Crystal record: Y3InTe6 (R3m)

Y3InTe6 was built from Bi3InTe6 (R3m; itself a constructed crystal) by replacing Bi by Y.

Method
r2SCAN+D3(BJ): meta-GGA DFT (VASP), gave the structure
HSE06+D3(BJ): hybrid DFT (VASP), at the r2SCAN+D3(BJ) geometry
rev-vdW-DF2: plane-wave DFT (VASP), relaxed for itself

Computing times, on virtual CPUs of a shared AMD EPYC server
Method | k-points | One run
r2SCAN+D3(BJ) (VASP) | 8×8×8 | 3.1 min on 8 CPUs
rev-vdW-DF2 (VASP) | 8×8×8 | 2.8 min on 6 CPUs
r2SCAN-L (VASP) | 8×8×8 | 5.9 min on 4 CPUs
HSE06+D3(BJ) (VASP) | 4×4×4 | 30 min on 16 CPUs
One run is the wall time to compute the 10-atom cell from scratch, at fixed geometry with those k-points, plus any analysis of its bands, orbitals and charges, which differs between methods.

Spin-orbit coupling is left out of the properties listed below, though the crystal holds Te.

Structure
data_Y3InTe6
_symmetry_space_group_name_H-M 'R3m'
_symmetry_Int_Tables_number 160
_cell_length_a 4.332
_cell_length_b 4.332
_cell_length_c 62.48
_cell_angle_alpha 90
_cell_angle_beta 90
_cell_angle_gamma 120
loop_
_atom_site_label
_atom_site_fract_x
_atom_site_fract_y
_atom_site_fract_z
In1 0 0 0.6017
Te1 0 0 0.1934
Te2 0 0 0.3007
Te3 0 0 0.4116
Te4 0 0 0.6918
Te5 0 0 0.8026
Te6 0 0 0.9122
Y1 0 0 0.9996
Y2 0 0 0.1035
Y3 0 0 0.5011

Y has 6 Te at 2.96 to 3.22 Å; In has 6 Te at 2.88 to 3.21 Å.

Properties
Property | r2SCAN+D3(BJ) | HSE06+D3(BJ) | rev-vdW-DF2
Band gap (eV) | 0.60 | 0.85 | 0.23
Formation energy (eV/atom) | −1.305 | n/a | −1.085
Volume per atom (Å³) | 33.84 | n/a | 33.49
Harmonic-mean electron mass (m_e) | 0.413 | n/a | n/a
Harmonic-mean hole mass (m_e) | 0.61 | n/a | n/a

In r2SCAN+D3(BJ) the gap is indirect; the valence edge is mainly Te p; the conduction edge is mainly In s and Te p.